Relaxed surfaces of Be2NiCo (Fm-3m)

Miller indices refer to the conventional cell with roughly a = 5.2 Å. A slab's termination, or an adsorbate's site, needn't be the most stable one. Unless it was free, the lattice is the bulk crystal's, which may come from another functional.

A (100) slab (6 Be, 3 Co and 3 Ni atoms), relaxed in RPBE with the first 6 atoms held:
12
Lattice="3.7022 0 0 0 3.7022 0 0 0 20.5647" pbc="T T F"
Ni 0 0 5.806
Co 1.851 1.851 5.798
Be 1.851 0 7.067
Be 0 1.851 7.067
Co 0 0 8.378
Ni 1.851 1.851 8.378
Be 1.851 0 9.674
Be 0 1.851 9.674
Ni 0 0 11.003
Co 1.851 1.851 11.028
Be 1.851 0 12.135
Be 0 1.851 12.135

A (100) slab with Cl added as an adsorbate (12 Be, 1 Cl, 6 Co and 6 Ni atoms), relaxed in RPBE with the first 12 atoms held:
25
Lattice="3.7022 3.7022 0 -3.7022 3.7022 0 0 0 20.5647" pbc="T T F"
Be 0 1.851 5.921
Be -1.851 3.702 5.921
Be 1.851 3.702 5.921
Be 0 5.553 5.921
Co -1.851 1.851 7.028
Co 1.851 1.851 7.028
Ni 0 0 7.053
Ni 0 3.702 7.053
Be 0 1.851 8.378
Be -1.851 3.702 8.378
Be 1.851 3.702 8.378
Be 0 5.553 8.378
Co 0 3.72 9.679
Ni -1.836 5.553 9.677
Ni 1.836 5.553 9.677
Co 0 7.387 9.679
Be 0 1.851 10.878
Be -1.851 3.702 11
Be 1.851 3.702 11
Be 0 5.553 11.063
Co -1.754 1.851 12.302
Co 1.754 1.851 12.302
Ni 0 3.707 12.265
Ni 0 7.4 12.265
Cl 0 1.851 13.888

A (100) slab with Cl added as an adsorbate (12 Be, 1 Cl, 6 Co and 6 Ni atoms), relaxed in RPBE with the first 12 atoms held:
25
Lattice="3.7022 3.7022 0 -3.7022 3.7022 0 0 0 20.5647" pbc="T T F"
Be 0 1.851 5.921
Be -1.851 3.702 5.921
Be 1.851 3.702 5.921
Be 0 5.553 5.921
Co -1.851 1.851 7.028
Co 1.851 1.851 7.028
Ni 0 0 7.053
Ni 0 3.702 7.053
Be 0 1.851 8.378
Be -1.851 3.702 8.378
Be 1.851 3.702 8.378
Be 0 5.553 8.378
Co -0.007 0.007 9.675
Ni -1.844 1.844 9.67
Ni 1.847 1.855 9.678
Co 0.006 3.697 9.686
Be -1.877 3.683 10.95
Be 0.019 5.579 10.95
Be -0.019 1.822 11.009
Be 1.88 3.721 11.009
Ni 0 3.702 12.204
Co -1.847 5.549 12.237
Co -1.89 1.89 12.324
Ni -3.687 3.687 12.304
Cl -2.767 2.767 14.179

A (100) slab with Cl added as an adsorbate (12 Be, 1 Cl, 6 Co and 6 Ni atoms), relaxed in RPBE with the first 12 atoms held:
25
Lattice="3.7022 3.7022 0 -3.7022 3.7022 0 0 0 20.5647" pbc="T T F"
Be 0 1.851 5.921
Be -1.851 3.702 5.921
Be 1.851 3.702 5.921
Be 0 5.553 5.921
Co -1.851 1.851 7.028
Co 1.851 1.851 7.028
Ni 0 0 7.053
Ni 0 3.702 7.053
Be 0 1.851 8.378
Be -1.851 3.702 8.378
Be 1.851 3.702 8.378
Be 0 5.553 8.378
Co 0 0 9.682
Ni -1.851 1.851 9.683
Ni 1.851 1.851 9.666
Co 0 3.702 9.682
Be 0.028 1.851 10.984
Be -1.851 3.73 10.984
Be 1.851 3.674 10.984
Be -0.028 5.553 10.984
Co -1.851 1.851 12.225
Ni 0 0 12.253
Co 1.851 1.851 12.326
Ni 0 3.702 12.253
Cl 1.851 1.851 14.44

A (100) slab with OH added as an adsorbate (12 Be, 6 Co, 1 H, 6 Ni and 1 O atoms), relaxed in RPBE with the first 12 atoms held:
26
Lattice="3.7022 3.7022 0 -3.7022 3.7022 0 0 0 20.5647" pbc="T T F"
Ni 0 0 5.806
Co -1.851 1.851 5.798
Co 1.851 1.851 5.798
Ni 0 3.702 5.806
Be 0 1.851 7.067
Be -1.851 3.702 7.067
Be 1.851 3.702 7.067
Be 0 5.553 7.067
Co 0 0 8.378
Ni -1.851 1.851 8.378
Ni 1.851 1.851 8.378
Co 0 3.702 8.378
Be -0.045 1.893 9.711
Be -1.809 3.657 9.711
Be 1.838 3.713 9.664
Be 0.011 5.54 9.664
Co 1.853 1.853 10.944
Ni 3.695 3.695 10.938
Ni 0.047 3.75 11.088
Co 1.8 5.502 11.118
Be 0.007 1.853 12.068
Be -1.85 3.71 12.068
Be 1.966 3.565 12.433
Be -0.138 5.669 12.433
O 2.775 2.775 13.669
H 3.339 3.339 14.226

A (100) slab with OH added as an adsorbate (12 Be, 6 Co, 1 H, 6 Ni and 1 O atoms), relaxed in RPBE with the first 12 atoms held:
26
Lattice="3.7022 3.7022 0 -3.7022 3.7022 0 0 0 20.5647" pbc="T T F"
Ni 0 0 5.806
Co -1.851 1.851 5.798
Co 1.851 1.851 5.798
Ni 0 3.702 5.806
Be 0 1.851 7.067
Be -1.851 3.702 7.067
Be 1.851 3.702 7.067
Be 0 5.553 7.067
Co 0 0 8.378
Ni -1.851 1.851 8.378
Ni 1.851 1.851 8.378
Co 0 3.702 8.378
Be -0.006 1.851 9.681
Be -1.851 3.698 9.655
Be 1.85 3.709 9.716
Be 0.006 5.552 9.682
Co -1.851 1.883 11.039
Ni -3.669 3.702 11.008
Ni -0.034 3.702 11.009
Co -1.851 5.526 11.006
Be 0.011 1.849 12.141
Be 1.851 3.696 12.099
Be -0.011 5.552 12.139
Be -1.853 3.717 12.572
O -1.857 3.933 14.06
H -1.866 3.215 14.706
